Relaxed surfaces of Ta4N5 (I4/m)

Miller indices refer to the conventional cell with roughly a = 6.9 Å, c = 4.3 Å. A slab's termination, or an adsorbate's site, needn't be the most stable one. Unless it was free, the lattice is the bulk crystal's, which may come from another functional.

A (130) slab (25 N and 20 Ta atoms), relaxed in r2SCAN:
45
Lattice="4.2672 0 0 2.1336 10.8497 0 0 0 23.7751" pbc="T T F"
N 4.267 2.142 7.359
N 2.134 4.382 7.41
N 2.134 0.09 7.484
N 4.267 6.37 7.48
N 2.134 8.748 7.464
Ta 2.134 6.774 7.609
Ta 4.267 4.238 7.702
Ta 2.134 10.723 7.687
Ta 2.134 2.206 7.779
Ta 2.134 8.587 9.58
Ta 2.134 0.062 9.68
Ta 2.134 4.25 9.713
N 4.267 4.367 9.677
N 2.134 6.399 9.688
Ta 4.267 6.623 9.702
N 2.134 10.806 9.744
N 2.134 2.141 9.755
N 4.267 8.758 9.833
Ta 2.134 2.103 11.834
Ta 4.267 4.494 11.798
Ta 4.267 0.067 11.941
N 4.267 2.255 11.876
N 2.134 4.29 11.909
N 4.267 6.51 11.888
N 2.134 8.729 11.866
N 4.267 10.765 11.899
Ta 4.267 8.525 11.977
N 4.267 4.262 13.942
N 4.267 0.029 14.02
N 2.134 2.213 14.032
Ta 4.267 2.108 14.095
Ta 4.267 6.397 14.073
N 2.134 6.621 14.088
N 4.267 8.653 14.098
Ta 2.134 8.77 14.062
Ta 2.134 4.432 14.195
Ta 2.134 10.814 15.996
Ta 2.134 2.297 16.088
Ta 4.267 8.781 16.073
Ta 2.134 6.245 16.166
N 4.267 2.08 16.291
N 2.134 4.271 16.311
N 4.267 6.65 16.295
N 2.134 0.028 16.416
N 2.134 8.638 16.365
